Relaxed crystal structures

CrV2O5 (C2/c), relaxed in r2SCAN:
{"group": "C2/c", "cell": {"a": 9.973, "b": 5.033, "c": 6.921, "beta": 112.27}, "sites": [["Cr", "4a", 0, 0, 0], ["V", "8f", 0.1322, 0.5005, 0.2263], ["O", "4e", 0, 0.1981, 0.25], ["O", "8f", 0.0796, 0.3417, 0.9456], ["O", "8f", 0.193, 0.1552, 0.6628]]}
